Relaxed structures from a DFT study of Mg on Ru's site at the coherent twin boundary on (111) in Ru (Fm-3m)

They can include metastable forms and reference structures, such as a clean host or a free molecule. Learned potentials proposed many of the starting structures, and made any amorphous part.

A guest at one site (MgRu191), relaxed in r2SCAN:
192
Lattice="8.0305 -4.6364 0 0 9.2729 0 0 0 34.8831" pbc="T T T"
Ru 4.014 -2.316 0.035
Ru 6.695 -2.318 0.035
Ru 0 0 0.038
Ru 2.677 0 0.033
Ru 5.354 0 0.038
Ru 1.338 2.318 0.033
Ru 4.016 2.318 0.033
Ru 6.689 2.318 0.035
Ru 0.002 4.634 0.035
Ru 2.677 4.636 0.038
Ru 5.352 4.634 0.035
Ru 1.34 6.957 0.035
Ru 5.354 -3.091 2.24
Ru 8.027 -3.091 2.22
Ru 4.017 -0.776 2.22
Ru 6.683 -0.767 2.219
Ru 2.677 1.545 2.224
Ru 5.357 1.545 2.22
Ru 1.337 3.867 2.22
Ru 4.017 3.867 2.22
Ru 6.701 3.869 2.219
Ru 0 6.182 2.24
Ru 2.677 6.171 2.219
Ru 1.336 8.497 2.22
Ru 5.358 -1.552 4.385
Ru 2.677 -1.538 4.414
Ru 1.348 0.778 4.394
Ru 4.006 0.778 4.394
Ru 6.7 0.772 4.385
Ru 0.007 3.087 4.414
Ru 2.677 3.08 4.394
Ru 5.347 3.087 4.414
Ru 8.026 3.084 4.385
Ru 1.335 5.417 4.385
Ru 4.019 5.417 4.385
Ru 6.684 5.409 4.385
Ru 2.677 -0.058 6.544
Ru 1.288 2.347 6.544
Ru 4.065 2.347 6.544
Ru 6.699 -2.309 6.622
Ru 0.014 0.008 6.635
Ru 5.34 0.008 6.635
Ru 8.026 -0.01 6.622
Ru 6.686 2.327 6.622
Ru 2.677 4.621 6.635
Ru 5.358 4.626 6.622
Ru 1.35 6.956 6.622
Ru 4.004 6.956 6.622
Ru 5.354 -3.091 8.762
Ru 8.012 -3.096 8.762
Ru 4.029 -0.786 8.762
Ru 6.693 -0.773 8.762
Mg 2.677 1.545 8.762
Ru 5.372 1.541 8.762
Ru 1.333 3.882 8.762
Ru 4.021 3.882 8.762
Ru 6.691 3.863 8.762
Ru 0 6.182 8.762
Ru 2.677 6.183 8.762
Ru 1.325 8.486 8.762
Ru 6.699 -2.309 10.902
Ru 0.014 0.008 10.888
Ru 5.34 0.008 10.888
Ru 8.026 -0.01 10.902
Ru 6.686 2.327 10.902
Ru 2.677 4.621 10.888
Ru 5.358 4.626 10.902
Ru 1.35 6.956 10.902
Ru 4.004 6.956 10.902
Ru 2.677 -0.058 10.979
Ru 1.288 2.347 10.979
Ru 4.065 2.347 10.979
Ru 5.358 -1.552 13.138
Ru 2.677 -1.538 13.11
Ru 1.348 0.778 13.129
Ru 4.006 0.778 13.129
Ru 6.7 0.772 13.138
Ru 0.007 3.087 13.11
Ru 2.677 3.08 13.129
Ru 5.347 3.087 13.11
Ru 8.026 3.084 13.138
Ru 1.335 5.417 13.138
Ru 4.019 5.417 13.138
Ru 6.684 5.409 13.138
Ru 5.354 -3.091 15.284
Ru 8.027 -3.091 15.304
Ru 4.017 -0.776 15.304
Ru 6.683 -0.767 15.304
Ru 2.677 1.545 15.299
Ru 5.357 1.545 15.304
Ru 1.337 3.867 15.304
Ru 4.017 3.867 15.304
Ru 6.701 3.869 15.304
Ru 0 6.182 15.284
Ru 2.677 6.171 15.304
Ru 1.336 8.497 15.304
Ru 4.014 -2.316 17.488
Ru 6.695 -2.318 17.488
Ru 0 0 17.485
Ru 2.677 0 17.49
Ru 5.354 0 17.485
Ru 1.338 2.318 17.49
Ru 4.016 2.318 17.49
Ru 6.689 2.318 17.488
Ru 0.002 4.634 17.488
Ru 2.677 4.636 17.485
Ru 5.352 4.634 17.488
Ru 1.34 6.957 17.488
Ru 6.692 -3.863 19.679
Ru 5.354 -1.546 19.679
Ru 8.029 -1.545 19.675
Ru 1.338 0.773 19.675
Ru 4.015 0.773 19.675
Ru 6.693 0.773 19.679
Ru 2.677 3.091 19.675
Ru 5.355 3.092 19.675
Ru 1.338 5.409 19.679
Ru 4.016 5.409 19.679
Ru 0 7.727 19.679
Ru 2.677 7.726 19.675
Ru 5.354 -3.091 21.841
Ru 1.339 -0.772 21.842
Ru 4.015 -0.772 21.842
Ru 6.692 -0.773 21.842
Ru 0.001 1.546 21.842
Ru 2.677 1.545 21.849
Ru 5.353 1.546 21.842
Ru 1.338 3.863 21.842
Ru 4.015 3.863 21.842
Ru 6.693 3.864 21.842
Ru 0 6.182 21.841
Ru 2.677 6.181 21.842
Ru 4.016 -2.319 24.067
Ru 6.691 -2.319 24.067
Ru 0 0 24.067
Ru 2.677 0.001 24.066
Ru 5.354 0 24.067
Ru 1.34 2.318 24.066
Ru 4.014 2.318 24.066
Ru 6.693 2.318 24.067
Ru 0 4.638 24.067
Ru 2.677 4.637 24.067
Ru 5.354 4.638 24.067
Ru 1.337 6.954 24.067
Ru 6.693 -3.864 26.203
Ru 2.677 -1.546 26.203
Ru 5.354 -1.545 26.203
Ru 1.338 0.773 26.203
Ru 4.015 0.773 26.203
Ru 6.692 0.773 26.203
Ru 0 3.091 26.203
Ru 2.677 3.091 26.203
Ru 5.354 3.091 26.203
Ru 1.339 5.409 26.203
Ru 4.015 5.409 26.203
Ru 0 7.728 26.203
Ru 4.016 -2.319 28.339
Ru 6.691 -2.319 28.339
Ru 0 0 28.34
Ru 2.677 0.001 28.341
Ru 5.354 0 28.34
Ru 1.34 2.318 28.341
Ru 4.014 2.318 28.341
Ru 6.693 2.318 28.339
Ru 0 4.638 28.339
Ru 2.677 4.637 28.34
Ru 5.354 4.638 28.339
Ru 1.337 6.954 28.339
Ru 5.354 -3.091 30.565
Ru 1.339 -0.772 30.564
Ru 4.015 -0.772 30.564
Ru 6.692 -0.773 30.565
Ru 0.001 1.546 30.564
Ru 2.677 1.545 30.557
Ru 5.353 1.546 30.564
Ru 1.338 3.863 30.564
Ru 4.015 3.863 30.564
Ru 6.693 3.864 30.565
Ru 0 6.182 30.565
Ru 2.677 6.181 30.565
Ru 6.692 -3.863 32.727
Ru 5.354 -1.546 32.727
Ru 8.029 -1.545 32.731
Ru 1.338 0.773 32.731
Ru 4.015 0.773 32.731
Ru 6.693 0.773 32.727
Ru 2.677 3.091 32.731
Ru 5.355 3.092 32.731
Ru 1.338 5.409 32.727
Ru 4.016 5.409 32.727
Ru 0 7.727 32.727
Ru 2.677 7.726 32.731

A guest at one site (MgRu191), relaxed in r2SCAN:
192
Lattice="8.0305 -4.6364 0 0 9.2729 0 0 0 34.8831" pbc="T T T"
Ru 4.01 -2.315 0.032
Ru 6.692 -2.315 0.029
Ru 0 0 0.034
Ru 2.68 -0.002 0.029
Ru 1.339 2.322 0.029
Ru 4.021 2.321 0.032
Ru 6.689 2.316 0.029
Ru 0 4.63 0.032
Ru 5.35 4.635 0.029
Ru 1.341 6.953 0.029
Ru 5.354 0 0.051
Ru 2.677 4.636 0.051
Ru 5.352 -3.09 2.238
Ru 1.334 -0.77 2.223
Ru 4.02 -0.77 2.222
Ru 6.687 -0.77 2.222
Ru 0 1.54 2.223
Ru 2.678 1.546 2.238
Ru 5.354 1.54 2.222
Ru 1.343 3.867 2.222
Ru 4.01 3.867 2.222
Ru 6.697 3.866 2.223
Ru 0 6.18 2.238
Ru 2.677 6.176 2.222
Ru 6.653 -3.841 4.336
Ru 1.377 0.795 4.336
Ru 0 7.682 4.336
Ru 5.354 -1.559 4.395
Ru 2.653 -1.532 4.419
Ru 4.003 0.78 4.395
Ru 6.704 0.779 4.395
Ru 0 3.064 4.419
Ru 2.677 3.077 4.395
Ru 5.377 3.104 4.419
Ru 1.326 5.416 4.395
Ru 4.027 5.416 4.395
Mg 0 0 6.54
Ru 4.013 -2.317 6.633
Ru 6.668 -2.257 6.622
Ru 2.742 -0.01 6.622
Ru 5.354 0 6.633
Ru 4.018 2.32 6.633
Ru 6.651 2.267 6.622
Ru 1.362 2.379 6.622
Ru 0 4.634 6.633
Ru 2.677 4.636 6.633
Ru 5.289 4.626 6.622
Ru 1.38 6.904 6.622
Ru 5.366 -3.098 8.757
Ru 1.335 -0.771 8.797
Ru 4.017 -0.774 8.772
Ru 6.693 -0.771 8.772
Ru 0 1.542 8.797
Ru 2.665 1.539 8.757
Ru 5.352 1.545 8.772
Ru 1.338 3.866 8.772
Ru 4.014 3.862 8.772
Ru 6.696 3.866 8.797
Ru 0 6.196 8.757
Ru 2.679 6.181 8.772
Ru 4.015 -2.318 10.895
Ru 6.705 -2.305 10.915
Ru 0 0 10.905
Ru 2.682 -0.018 10.915
Ru 5.354 0 10.906
Ru 1.325 2.332 10.915
Ru 4.016 2.318 10.895
Ru 6.674 2.323 10.915
Ru 0 4.636 10.895
Ru 2.677 4.636 10.906
Ru 5.348 4.618 10.915
Ru 1.357 6.959 10.915
Ru 6.686 -3.86 13.137
Ru 2.673 -1.543 13.126
Ru 5.355 -1.55 13.131
Ru 1.344 0.776 13.137
Ru 4.011 0.774 13.131
Ru 6.695 0.776 13.131
Ru 0 3.087 13.126
Ru 2.675 3.087 13.131
Ru 5.357 3.093 13.126
Ru 1.335 5.413 13.131
Ru 4.02 5.41 13.131
Ru 0 7.72 13.137
Ru 5.352 -3.09 15.297
Ru 1.338 -0.773 15.296
Ru 4.015 -0.772 15.3
Ru 6.691 -0.774 15.3
Ru 0 1.545 15.296
Ru 2.678 1.546 15.297
Ru 5.355 1.545 15.3
Ru 1.339 3.863 15.3
Ru 4.016 3.865 15.3
Ru 6.692 3.864 15.296
Ru 0 6.181 15.297
Ru 2.676 6.182 15.3
Ru 4.016 -2.318 17.487
Ru 6.691 -2.318 17.486
Ru 0 0 17.486
Ru 2.677 0 17.486
Ru 5.354 0 17.485
Ru 1.339 2.319 17.486
Ru 4.015 2.318 17.487
Ru 6.692 2.317 17.486
Ru 0 4.637 17.487
Ru 2.677 4.636 17.485
Ru 5.353 4.637 17.486
Ru 1.338 6.954 17.486
Ru 6.693 -3.864 19.676
Ru 2.676 -1.545 19.677
Ru 5.354 -1.546 19.677
Ru 1.338 0.772 19.676
Ru 4.015 0.773 19.677
Ru 6.692 0.773 19.677
Ru 0 3.09 19.677
Ru 2.677 3.091 19.677
Ru 5.354 3.091 19.677
Ru 1.338 5.41 19.677
Ru 4.016 5.409 19.677
Ru 0 7.728 19.676
Ru 5.354 -3.091 21.841
Ru 1.34 -0.773 21.841
Ru 4.015 -0.773 21.841
Ru 6.692 -0.773 21.841
Ru 0 1.547 21.841
Ru 2.676 1.545 21.841
Ru 5.354 1.546 21.841
Ru 1.338 3.864 21.841
Ru 4.015 3.864 21.841
Ru 6.691 3.863 21.841
Ru 0 6.182 21.841
Ru 2.677 6.182 21.841
Ru 4.016 -2.319 24.066
Ru 6.692 -2.319 24.066
Ru 0 0 24.066
Ru 2.676 0.001 24.066
Ru 5.354 0 24.065
Ru 1.339 2.318 24.066
Ru 4.015 2.318 24.066
Ru 6.693 2.318 24.066
Ru 0 4.637 24.066
Ru 2.677 4.636 24.065
Ru 5.354 4.637 24.066
Ru 1.338 6.955 24.066
Ru 6.692 -3.864 26.202
Ru 2.677 -1.545 26.202
Ru 5.354 -1.545 26.202
Ru 1.338 0.773 26.202
Ru 4.016 0.773 26.202
Ru 6.692 0.772 26.202
Ru 0 3.091 26.202
Ru 2.677 3.091 26.202
Ru 5.354 3.091 26.202
Ru 1.339 5.409 26.202
Ru 4.015 5.409 26.202
Ru 0 7.727 26.202
Ru 4.016 -2.318 28.338
Ru 6.692 -2.319 28.338
Ru 0 0 28.335
Ru 2.676 0 28.338
Ru 5.354 0 28.339
Ru 1.339 2.318 28.338
Ru 4.015 2.318 28.338
Ru 6.693 2.318 28.338
Ru 0 4.637 28.338
Ru 2.677 4.636 28.339
Ru 5.354 4.637 28.338
Ru 1.338 6.955 28.338
Ru 5.352 -3.09 30.565
Ru 1.339 -0.773 30.563
Ru 4.016 -0.772 30.562
Ru 6.691 -0.773 30.562
Ru 0 1.546 30.563
Ru 2.679 1.547 30.565
Ru 5.354 1.545 30.562
Ru 1.339 3.864 30.562
Ru 4.015 3.865 30.562
Ru 6.692 3.864 30.563
Ru 0 6.18 30.565
Ru 2.676 6.181 30.562
Ru 6.691 -3.863 32.726
Ru 2.675 -1.544 32.729
Ru 5.354 -1.547 32.727
Ru 1.339 0.773 32.726
Ru 4.013 0.773 32.727
Ru 6.693 0.774 32.727
Ru 0 3.089 32.729
Ru 2.676 3.089 32.727
Ru 5.356 3.092 32.729
Ru 1.337 5.411 32.727
Ru 4.017 5.41 32.727
Ru 0 7.726 32.726

A guest at one site (MgRu191), relaxed in r2SCAN:
192
Lattice="8.0305 -4.6364 0 0 9.2729 0 0 0 34.8831" pbc="T T T"
Ru 0.007 0.004 0.034
Ru 2.67 0.004 0.034
Ru 5.363 0.002 0.028
Ru 8.024 0.007 0.028
Ru 1.338 2.31 0.034
Ru 6.689 2.31 0.028
Ru 2.683 4.643 0.028
Ru 5.345 4.638 0.028
Ru 4.018 6.946 0.028
Ru 6.695 -2.32 0.051
Ru 4.012 2.317 0.051
Ru 1.338 6.958 0.051
Ru 5.363 -3.082 2.225
Ru 7.993 -3.07 2.168
Ru 6.689 -0.786 2.225
Ru 2.714 1.567 2.168
Ru 5.344 1.555 2.225
Ru 4.019 3.851 2.225
Ru 0.013 6.185 2.225
Ru 2.664 6.185 2.225
Ru 1.338 8.457 2.168
Ru 3.99 -0.758 2.255
Ru 1.338 3.834 2.255
Ru 6.718 3.878 2.255
Ru 5.354 -1.546 4.398
Ru 7.995 -1.49 4.401
Mg 1.338 0.773 4.421
Ru 4.081 0.776 4.401
Ru 6.692 0.773 4.391
Ru 8 3.033 4.401
Ru 2.712 3.146 4.401
Ru 5.353 3.091 4.398
Ru 1.338 5.409 4.398
Ru 4.015 5.409 4.391
Ru 6.626 5.412 4.401
Ru 2.707 7.669 4.401
Ru 4.014 -2.295 6.631
Ru 6.715 -2.331 6.614
Ru 5.333 -0.011 6.631
Ru 3.992 2.305 6.614
Ru 6.693 2.341 6.631
Ru 0.019 4.624 6.631
Ru 2.657 4.624 6.631
Ru 5.374 4.626 6.631
Ru 1.338 6.981 6.614
Ru 2.721 -0.026 6.679
Ru 1.338 2.369 6.679
Ru 7.986 4.611 6.679
Ru 5.354 -3.09 8.768
Ru 8.028 -3.09 8.771
Ru 4.018 -0.774 8.766
Ru 6.691 -0.774 8.768
Ru 2.679 1.547 8.771
Ru 5.353 1.547 8.768
Ru 1.338 3.866 8.766
Ru 4.016 3.863 8.768
Ru 6.69 3.862 8.766
Ru 0.001 6.182 8.768
Ru 2.675 6.182 8.768
Ru 1.338 8.497 8.771
Ru 6.693 -2.319 10.897
Ru 0.003 0.002 10.915
Ru 2.673 0.002 10.915
Ru 5.355 0.006 10.905
Ru 8.024 -0.002 10.905
Ru 1.338 2.314 10.915
Ru 4.014 2.317 10.897
Ru 6.697 2.314 10.905
Ru 2.683 4.635 10.905
Ru 5.352 4.643 10.905
Ru 1.338 6.956 10.897
Ru 4.011 6.95 10.905
Ru 2.68 -1.545 13.131
Ru 5.351 -1.544 13.132
Ru 1.338 0.773 13.128
Ru 4.016 0.77 13.131
Ru 6.692 0.773 13.129
Ru 0.002 3.093 13.131
Ru 2.675 3.093 13.131
Ru 5.356 3.092 13.132
Ru 8.028 3.091 13.131
Ru 1.338 5.406 13.132
Ru 4.015 5.409 13.129
Ru 6.691 5.407 13.131
Ru 5.354 -3.091 15.296
Ru 8.029 -3.09 15.296
Ru 4.015 -0.773 15.292
Ru 6.692 -0.773 15.296
Ru 2.678 1.546 15.296
Ru 5.353 1.546 15.296
Ru 1.338 3.864 15.292
Ru 4.015 3.863 15.296
Ru 6.692 3.864 15.292
Ru 0.001 6.182 15.296
Ru 2.676 6.182 15.296
Ru 1.338 8.498 15.296
Ru 4.015 -2.318 17.485
Ru 6.692 -2.318 17.484
Ru 0.001 0 17.485
Ru 2.676 0 17.485
Ru 5.354 0.001 17.485
Ru 1.338 2.317 17.485
Ru 4.015 2.318 17.484
Ru 6.693 2.318 17.485
Ru 0 4.636 17.485
Ru 2.677 4.636 17.485
Ru 5.354 4.637 17.485
Ru 1.338 6.955 17.484
Ru 6.692 -3.864 19.674
Ru 2.677 -1.546 19.674
Ru 5.354 -1.545 19.675
Ru 1.338 0.773 19.675
Ru 4.016 0.772 19.674
Ru 6.692 0.773 19.674
Ru 0 3.092 19.674
Ru 2.677 3.092 19.674
Ru 5.354 3.091 19.675
Ru 1.338 5.409 19.675
Ru 4.015 5.409 19.674
Ru 0 7.727 19.674
Ru 5.354 -3.091 21.839
Ru 1.338 -0.772 21.839
Ru 4.015 -0.773 21.839
Ru 6.692 -0.773 21.839
Ru 0 1.545 21.839
Ru 2.677 1.545 21.839
Ru 5.353 1.546 21.839
Ru 1.338 3.864 21.839
Ru 4.015 3.863 21.839
Ru 6.692 3.864 21.839
Ru 0 6.182 21.839
Ru 2.676 6.182 21.839
Ru 4.015 -2.318 24.064
Ru 6.692 -2.318 24.064
Ru 0 0 24.063
Ru 2.677 0 24.063
Ru 5.353 0 24.064
Ru 1.338 2.319 24.063
Ru 4.016 2.319 24.064
Ru 6.692 2.318 24.064
Ru 0 4.636 24.064
Ru 2.677 4.636 24.064
Ru 5.354 4.637 24.064
Ru 1.338 6.954 24.064
Ru 6.692 -3.863 26.2
Ru 2.677 -1.546 26.2
Ru 5.354 -1.546 26.2
Ru 1.338 0.773 26.198
Ru 4.015 0.773 26.2
Ru 6.692 0.773 26.2
Ru 0 3.091 26.2
Ru 2.677 3.091 26.2
Ru 5.353 3.091 26.2
Ru 1.338 5.41 26.2
Ru 4.015 5.409 26.2
Ru 0 7.727 26.2
Ru 4.015 -2.319 28.335
Ru 6.69 -2.317 28.34
Ru 2.678 -0.001 28.337
Ru 5.354 0 28.335
Ru 1.338 2.319 28.337
Ru 4.017 2.319 28.34
Ru 6.692 2.318 28.335
Ru 0 4.636 28.335
Ru 2.677 4.636 28.335
Ru 5.353 4.637 28.335
Ru 8.03 4.636 28.337
Ru 1.338 6.953 28.34
Ru 5.355 -3.091 30.561
Ru 1.338 -0.773 30.558
Ru 4.014 -0.772 30.564
Ru 6.693 -0.774 30.561
Ru 0 1.545 30.558
Ru 2.677 1.545 30.558
Ru 5.352 1.546 30.561
Ru 1.338 3.862 30.564
Ru 4.015 3.862 30.561
Ru 6.694 3.865 30.564
Ru 0.001 6.183 30.561
Ru 2.676 6.183 30.561
Ru 2.68 -1.547 32.722
Ru 5.347 -1.542 32.722
Ru 1.338 0.773 32.724
Ru 4.018 0.771 32.722
Ru 6.692 0.773 32.743
Ru 0 3.094 32.722
Ru 2.677 3.094 32.722
Ru 5.36 3.095 32.722
Ru 8.028 3.09 32.722
Ru 1.338 5.401 32.722
Ru 4.015 5.409 32.743
Ru 6.69 5.407 32.722

A guest at one site (MgRu191), relaxed in r2SCAN:
192
Lattice="8.0305 -4.6364 0 0 9.2729 0 0 0 34.8831" pbc="T T T"
Ru 4.003 -2.311 0.035
Ru 6.704 -2.311 0.035
Ru 6.68 2.325 0.035
Ru 0 4.623 0.035
Ru 5.354 4.623 0.035
Ru 1.35 6.961 0.035
Ru 0.023 0.013 0.056
Ru 5.331 0.013 0.056
Ru 2.677 4.61 0.056
Ru 5.354 -3.091 2.23
Ru 7.967 -3.092 2.231
Ru 4.048 -0.828 2.231
Ru 6.692 -0.772 2.234
Mg 2.677 1.545 2.225
Ru 5.418 1.545 2.231
Ru 1.307 3.919 2.231
Ru 4.047 3.919 2.231
Ru 6.693 3.864 2.234
Ru 0 6.182 2.23
Ru 2.677 6.181 2.234
Ru 1.306 8.445 2.231
Ru 2.677 -1.519 4.376
Ru 5.356 -1.531 4.405
Ru 6.681 0.764 4.405
Ru 0.023 3.078 4.376
Ru 5.331 3.078 4.376
Ru 8.028 3.105 4.405
Ru 1.352 5.404 4.405
Ru 4.002 5.404 4.405
Ru 6.703 5.4 4.405
Ru 1.303 0.752 4.467
Ru 4.051 0.752 4.467
Ru 2.677 3.132 4.467
Ru 6.681 -2.323 6.637
Ru 0.004 0.002 6.611
Ru 2.677 0.01 6.631
Ru 5.35 0.002 6.611
Ru 8.029 0.012 6.637
Ru 1.347 2.313 6.631
Ru 4.007 2.313 6.631
Ru 6.703 2.314 6.637
Ru 2.677 4.632 6.611
Ru 5.355 4.648 6.637
Ru 1.329 6.947 6.637
Ru 4.025 6.947 6.637
Ru 5.354 -3.091 8.759
Ru 8.029 -3.092 8.771
Ru 4.017 -0.773 8.771
Ru 6.695 -0.774 8.77
Ru 2.677 1.545 8.771
Ru 5.355 1.544 8.771
Ru 1.339 3.865 8.771
Ru 4.015 3.865 8.771
Ru 6.69 3.862 8.77
Ru 0 6.182 8.759
Ru 2.677 6.185 8.77
Ru 1.337 8.5 8.771
Ru 4.013 -2.315 10.909
Ru 6.696 -2.318 10.909
Ru 2.677 -0.004 10.905
Ru 5.356 -0.001 10.899
Ru 1.335 2.32 10.905
Ru 4.019 2.32 10.905
Ru 6.688 2.318 10.909
Ru 0.002 4.633 10.909
Ru 2.677 4.639 10.899
Ru 5.352 4.633 10.909
Ru 8.028 4.635 10.899
Ru 1.341 6.958 10.909
Ru 6.691 -3.863 13.13
Ru 2.677 -1.545 13.126
Ru 5.353 -1.547 13.13
Ru 1.34 0.774 13.13
Ru 4.014 0.774 13.13
Ru 6.693 0.774 13.13
Ru 0 3.091 13.126
Ru 2.677 3.089 13.13
Ru 5.353 3.091 13.126
Ru 1.337 5.41 13.13
Ru 4.017 5.41 13.13
Ru 0 7.726 13.13
Ru 5.354 -3.091 15.292
Ru 1.338 -0.772 15.295
Ru 4.016 -0.772 15.295
Ru 6.692 -0.772 15.296
Ru 0 1.544 15.295
Ru 2.677 1.545 15.291
Ru 5.354 1.544 15.295
Ru 1.339 3.864 15.295
Ru 4.014 3.864 15.295
Ru 6.693 3.864 15.296
Ru 0 6.182 15.292
Ru 2.677 6.181 15.296
Ru 4.015 -2.318 17.484
Ru 6.692 -2.318 17.484
Ru 0 0 17.483
Ru 2.677 0 17.484
Ru 5.354 0 17.483
Ru 1.339 2.318 17.484
Ru 4.015 2.318 17.484
Ru 6.692 2.318 17.484
Ru 0 4.636 17.484
Ru 2.677 4.637 17.483
Ru 5.354 4.636 17.484
Ru 1.339 6.955 17.484
Ru 6.692 -3.864 19.673
Ru 2.677 -1.546 19.673
Ru 5.354 -1.545 19.673
Ru 1.338 0.773 19.673
Ru 4.015 0.773 19.673
Ru 6.692 0.773 19.673
Ru 0 3.091 19.673
Ru 2.677 3.091 19.673
Ru 5.354 3.091 19.673
Ru 1.339 5.409 19.673
Ru 4.015 5.409 19.673
Ru 0 7.728 19.673
Ru 5.354 -3.091 21.839
Ru 1.339 -0.773 21.838
Ru 4.015 -0.773 21.838
Ru 6.692 -0.773 21.837
Ru 0 1.546 21.838
Ru 2.677 1.545 21.839
Ru 5.354 1.546 21.838
Ru 1.338 3.863 21.838
Ru 4.016 3.863 21.838
Ru 6.692 3.864 21.837
Ru 0 6.182 21.839
Ru 2.677 6.182 21.837
Ru 4.016 -2.319 24.062
Ru 6.691 -2.319 24.062
Ru 0.001 0 24.063
Ru 2.677 0.001 24.062
Ru 5.353 0 24.063
Ru 1.339 2.318 24.062
Ru 4.015 2.318 24.062
Ru 6.693 2.318 24.062
Ru 0 4.637 24.062
Ru 2.677 4.636 24.063
Ru 5.354 4.637 24.062
Ru 1.338 6.954 24.062
Ru 6.692 -3.864 26.198
Ru 2.677 -1.546 26.201
Ru 5.353 -1.545 26.198
Ru 1.338 0.773 26.199
Ru 4.015 0.773 26.199
Ru 6.692 0.773 26.198
Ru -0.001 3.091 26.201
Ru 2.677 3.091 26.199
Ru 5.354 3.091 26.201
Ru 1.338 5.409 26.198
Ru 4.015 5.409 26.198
Ru 0 7.728 26.198
Ru 4.013 -2.316 28.335
Ru 6.695 -2.318 28.335
Ru 0.001 0.001 28.339
Ru 2.677 -0.002 28.334
Ru 5.353 0.001 28.339
Ru 1.337 2.319 28.334
Ru 4.017 2.319 28.334
Ru 6.689 2.319 28.335
Ru 0.001 4.633 28.335
Ru 2.677 4.635 28.339
Ru 5.353 4.633 28.335
Ru 1.341 6.957 28.335
Ru 5.354 -3.091 30.574
Ru 8.028 -3.092 30.554
Ru 4.017 -0.774 30.554
Ru 6.686 -0.769 30.557
Ru 2.677 1.545 30.558
Ru 5.356 1.544 30.554
Ru 1.338 3.866 30.554
Ru 4.016 3.866 30.554
Ru 6.698 3.867 30.557
Ru 0 6.182 30.574
Ru 2.677 6.175 30.557
Ru 1.336 8.499 30.554
Ru 5.355 -1.553 32.723
Ru 2.677 -1.541 32.742
Ru 1.345 0.776 32.725
Ru 4.009 0.776 32.725
Ru 6.699 0.775 32.723
Ru 0.004 3.089 32.742
Ru 2.677 3.084 32.725
Ru 5.35 3.089 32.742
Ru 8.029 3.084 32.723
Ru 1.333 5.414 32.723
Ru 4.021 5.414 32.723
Ru 6.685 5.412 32.723
Ru 2.677 -0.044 34.863
Ru 1.301 2.34 34.863
Ru 4.053 2.34 34.863
